Relaxed structures from a DFT study of AlAs (F-43m); in tension along [100]

They can include metastable forms, forms that only their symmetry keeps from distorting, and reference structures, such as a clean host or a free molecule. Many lattices were held, and may come from another functional.

The crystal (AlAs), relaxed in r2SCAN with its tensile strain held at 1% and its other strains free:
{"group": "I-4m2", "cell": {"a": 4.0, "c": 5.732}, "sites": [["Al", "2a", 0, 0, 0], ["As", "2d", 0, 0.5, 0.75]]}

The crystal (AlAs), relaxed in r2SCAN with its tensile strain held at 2.5% and its other strains free:
{"group": "I-4m2", "cell": {"a": 3.982, "c": 5.817}, "sites": [["Al", "2a", 0, 0, 0], ["As", "2d", 0, 0.5, 0.75]]}

The crystal (AlAs), relaxed in r2SCAN with its tensile strain held at 5% and its other strains free:
{"group": "I-4m2", "cell": {"a": 3.954, "c": 5.959}, "sites": [["Al", "2a", 0, 0, 0], ["As", "2d", 0, 0.5, 0.75]]}

The crystal (AlAs), relaxed in r2SCAN with its tensile strain held at 7.5% and its other strains free:
{"group": "I-4m2", "cell": {"a": 3.929, "c": 6.101}, "sites": [["Al", "2a", 0, 0, 0], ["As", "2d", 0, 0.5, 0.75]]}

The crystal (AlAs), relaxed in r2SCAN with its tensile strain held at 10% and its other strains free:
{"group": "I-4m2", "cell": {"a": 3.904, "c": 6.243}, "sites": [["Al", "2a", 0, 0, 0], ["As", "2d", 0, 0.5, 0.75]]}

The crystal (AlAs), relaxed in r2SCAN with its tensile strain held at 12.5% and its other strains free:
{"group": "I-4m2", "cell": {"a": 3.886, "c": 6.385}, "sites": [["Al", "2a", 0, 0, 0], ["As", "2d", 0, 0.5, 0.75]]}

The crystal (AlAs), relaxed in r2SCAN with its tensile strain held at 15% and its other strains free:
{"group": "I-4m2", "cell": {"a": 3.869, "c": 6.526}, "sites": [["Al", "2a", 0, 0, 0], ["As", "2d", 0, 0.5, 0.75]]}

The crystal (AlAs), relaxed in r2SCAN with its tensile strain held at 17.5% and its other strains free:
{"group": "I-4m2", "cell": {"a": 3.855, "c": 6.668}, "sites": [["Al", "2a", 0, 0, 0], ["As", "2d", 0, 0.5, 0.75]]}

The crystal (AlAs), relaxed in r2SCAN with its tensile strain held at 20% and its other strains free:
{"group": "I-4m2", "cell": {"a": 3.844, "c": 6.81}, "sites": [["Al", "2a", 0, 0, 0], ["As", "2d", 0, 0.5, 0.75]]}

The crystal (AlAs), relaxed in r2SCAN with its tensile strain held at 22.5% and its other strains free:
{"group": "I-4m2", "cell": {"a": 3.835, "c": 6.952}, "sites": [["Al", "2a", 0, 0, 0], ["As", "2d", 0, 0.5, 0.75]]}

The crystal (AlAs), relaxed in r2SCAN with its tensile strain held at 25% and its other strains free:
{"group": "I-4m2", "cell": {"a": 3.829, "c": 7.094}, "sites": [["Al", "2a", 0, 0, 0], ["As", "2d", 0, 0.5, 0.75]]}

The crystal (AlAs), relaxed in r2SCAN with its tensile strain held at 27.5% and its other strains free:
{"group": "I-4m2", "cell": {"a": 3.824, "c": 7.236}, "sites": [["Al", "2a", 0, 0, 0], ["As", "2d", 0, 0.5, 0.75]]}

The crystal (AlAs), relaxed in r2SCAN with its tensile strain held at 30% and its other strains free:
{"group": "I-4m2", "cell": {"a": 3.817, "c": 7.378}, "sites": [["Al", "2a", 0, 0, 0], ["As", "2d", 0, 0.5, 0.75]]}

The crystal (AlAs), relaxed in r2SCAN with its tensile strain held at 32.5% and its other strains free:
{"group": "I-4m2", "cell": {"a": 3.805, "c": 7.52}, "sites": [["Al", "2a", 0, 0, 0], ["As", "2d", 0, 0.5, 0.75]]}

The crystal (AlAs), relaxed in r2SCAN with its tensile strain held at 37.5% and its other strains free:
{"group": "I-4m2", "cell": {"a": 3.747, "c": 7.803}, "sites": [["Al", "2a", 0, 0, 0], ["As", "2d", 0, 0.5, 0.75]]}

The crystal (AlAs), relaxed in r2SCAN with its tensile strain held at 35% and its other strains free:
{"group": "I-4m2", "cell": {"a": 3.78, "c": 7.661}, "sites": [["Al", "2a", 0, 0, 0], ["As", "2d", 0, 0.5, 0.75]]}

The crystal (AlAs), relaxed in PBEsol with its tensile strain held at 1% and its other strains free:
{"group": "I-4m2", "cell": {"a": 3.999, "c": 5.732}, "sites": [["Al", "2a", 0, 0, 0], ["As", "2d", 0, 0.5, 0.75]]}

The crystal (AlAs), relaxed in PBEsol with its tensile strain held at 2.5% and its other strains free:
{"group": "I-4m2", "cell": {"a": 3.98, "c": 5.817}, "sites": [["Al", "2a", 0, 0, 0], ["As", "2d", 0, 0.5, 0.75]]}

The crystal (AlAs), relaxed in PBEsol with its tensile strain held at 5% and its other strains free:
{"group": "I-4m2", "cell": {"a": 3.949, "c": 5.959}, "sites": [["Al", "2a", 0, 0, 0], ["As", "2d", 0, 0.5, 0.75]]}

The crystal (AlAs), relaxed in PBEsol with its tensile strain held at 7.5% and its other strains free:
{"group": "I-4m2", "cell": {"a": 3.923, "c": 6.101}, "sites": [["Al", "2a", 0, 0, 0], ["As", "2d", 0, 0.5, 0.75]]}

The crystal (AlAs), relaxed in PBEsol with its tensile strain held at 10% and its other strains free:
{"group": "I-4m2", "cell": {"a": 3.901, "c": 6.243}, "sites": [["Al", "2a", 0, 0, 0], ["As", "2d", 0, 0.5, 0.75]]}

The crystal (AlAs), relaxed in PBEsol with its tensile strain held at 12.5% and its other strains free:
{"group": "I-4m2", "cell": {"a": 3.88, "c": 6.385}, "sites": [["Al", "2a", 0, 0, 0], ["As", "2d", 0, 0.5, 0.75]]}

The crystal (AlAs), relaxed in PBEsol with its tensile strain held at 15% and its other strains free:
{"group": "I-4m2", "cell": {"a": 3.86, "c": 6.526}, "sites": [["Al", "2a", 0, 0, 0], ["As", "2d", 0, 0.5, 0.75]]}

The crystal (AlAs), relaxed in PBEsol with its tensile strain held at 17.5% and its other strains free:
{"group": "I-4m2", "cell": {"a": 3.843, "c": 6.668}, "sites": [["Al", "2a", 0, 0, 0], ["As", "2d", 0, 0.5, 0.75]]}

The crystal (AlAs), relaxed in PBEsol with its tensile strain held at 20% and its other strains free:
{"group": "I-4m2", "cell": {"a": 3.829, "c": 6.81}, "sites": [["Al", "2a", 0, 0, 0], ["As", "2d", 0, 0.5, 0.75]]}

The crystal (AlAs), relaxed in PBEsol with its tensile strain held at 22.5% and its other strains free:
{"group": "I-4m2", "cell": {"a": 3.819, "c": 6.952}, "sites": [["Al", "2a", 0, 0, 0], ["As", "2d", 0, 0.5, 0.75]]}

The crystal (AlAs), relaxed in PBEsol with its tensile strain held at 25% and its other strains free:
{"group": "I-4m2", "cell": {"a": 3.808, "c": 7.094}, "sites": [["Al", "2a", 0, 0, 0], ["As", "2d", 0, 0.5, 0.75]]}

The crystal (AlAs), relaxed in PBEsol with its tensile strain held at 27.5% and its other strains free:
{"group": "I-4m2", "cell": {"a": 3.791, "c": 7.236}, "sites": [["Al", "2a", 0, 0, 0], ["As", "2d", 0, 0.5, 0.75]]}

The crystal (AlAs), relaxed in PBEsol with its tensile strain held at 32.5% and its other strains free:
{"group": "I-4m2", "cell": {"a": 3.74, "c": 7.52}, "sites": [["Al", "2a", 0, 0, 0], ["As", "2d", 0, 0.5, 0.75]]}

The crystal (AlAs), relaxed in PBEsol with its tensile strain held at 35% and its other strains free:
{"group": "I-4m2", "cell": {"a": 3.663, "c": 7.661}, "sites": [["Al", "2a", 0, 0, 0], ["As", "2d", 0, 0.5, 0.75]]}

The crystal (AlAs), relaxed in PBEsol with its tensile strain held at 30% and its other strains free:
{"group": "I-4m2", "cell": {"a": 3.766, "c": 7.378}, "sites": [["Al", "2a", 0, 0, 0], ["As", "2d", 0, 0.5, 0.75]]}

The crystal (AlAs), relaxed in RPBE with its tensile strain held at 1% and its other strains free:
{"group": "I-4m2", "cell": {"a": 4.067, "c": 5.826}, "sites": [["Al", "2a", 0, 0, 0], ["As", "2d", 0, 0.5, 0.75]]}

The crystal (AlAs), relaxed in RPBE with its tensile strain held at 2.5% and its other strains free:
{"group": "I-4m2", "cell": {"a": 4.049, "c": 5.913}, "sites": [["Al", "2a", 0, 0, 0], ["As", "2d", 0, 0.5, 0.75]]}

The crystal (AlAs), relaxed in RPBE with its tensile strain held at 5% and its other strains free:
{"group": "I-4m2", "cell": {"a": 4.022, "c": 6.057}, "sites": [["Al", "2a", 0, 0, 0], ["As", "2d", 0, 0.5, 0.75]]}

The crystal (AlAs), relaxed in RPBE with its tensile strain held at 7.5% and its other strains free:
{"group": "I-4m2", "cell": {"a": 3.996, "c": 6.201}, "sites": [["Al", "2a", 0, 0, 0], ["As", "2d", 0, 0.5, 0.75]]}

The crystal (AlAs), relaxed in RPBE with its tensile strain held at 10% and its other strains free:
{"group": "I-4m2", "cell": {"a": 3.975, "c": 6.346}, "sites": [["Al", "2a", 0, 0, 0], ["As", "2d", 0, 0.5, 0.75]]}

The crystal (AlAs), relaxed in RPBE with its tensile strain held at 12.5% and its other strains free:
{"group": "I-4m2", "cell": {"a": 3.957, "c": 6.49}, "sites": [["Al", "2a", 0, 0, 0], ["As", "2d", 0, 0.5, 0.75]]}

The crystal (AlAs), relaxed in RPBE with its tensile strain held at 15% and its other strains free:
{"group": "I-4m2", "cell": {"a": 3.941, "c": 6.634}, "sites": [["Al", "2a", 0, 0, 0], ["As", "2d", 0, 0.5, 0.75]]}

The crystal (AlAs), relaxed in RPBE with its tensile strain held at 17.5% and its other strains free:
{"group": "I-4m2", "cell": {"a": 3.928, "c": 6.778}, "sites": [["Al", "2a", 0, 0, 0], ["As", "2d", 0, 0.5, 0.75]]}

The crystal (AlAs), relaxed in RPBE with its tensile strain held at 20% and its other strains free:
{"group": "I-4m2", "cell": {"a": 3.919, "c": 6.922}, "sites": [["Al", "2a", 0, 0, 0], ["As", "2d", 0, 0.5, 0.75]]}

The crystal (AlAs), relaxed in RPBE with its tensile strain held at 22.5% and its other strains free:
{"group": "I-4m2", "cell": {"a": 3.91, "c": 7.067}, "sites": [["Al", "2a", 0, 0, 0], ["As", "2d", 0, 0.5, 0.75]]}

The crystal (AlAs), relaxed in RPBE with its tensile strain held at 25% and its other strains free:
{"group": "I-4m2", "cell": {"a": 3.903, "c": 7.211}, "sites": [["Al", "2a", 0, 0, 0], ["As", "2d", 0, 0.5, 0.75]]}

The crystal (AlAs), relaxed in RPBE with its tensile strain held at 27.5% and its other strains free:
{"group": "I-4m2", "cell": {"a": 3.894, "c": 7.355}, "sites": [["Al", "2a", 0, 0, 0], ["As", "2d", 0, 0.5, 0.75]]}

The crystal (AlAs), relaxed in RPBE with its tensile strain held at 30% and its other strains free:
{"group": "I-4m2", "cell": {"a": 3.883, "c": 7.499}, "sites": [["Al", "2a", 0, 0, 0], ["As", "2d", 0, 0.5, 0.75]]}

The crystal (AlAs), relaxed in RPBE with its tensile strain held at 35% and its other strains free:
{"group": "I-4m2", "cell": {"a": 3.835, "c": 7.788}, "sites": [["Al", "2a", 0, 0, 0], ["As", "2d", 0, 0.5, 0.75]]}

The crystal (AlAs), relaxed in RPBE with its tensile strain held at 37.5% and its other strains free:
{"group": "I-4m2", "cell": {"a": 3.762, "c": 7.932}, "sites": [["Al", "2a", 0, 0, 0], ["As", "2d", 0, 0.5, 0.75]]}

The crystal (AlAs), relaxed in RPBE with its tensile strain held at 32.5% and its other strains free:
{"group": "I-4m2", "cell": {"a": 3.859, "c": 7.643}, "sites": [["Al", "2a", 0, 0, 0], ["As", "2d", 0, 0.5, 0.75]]}
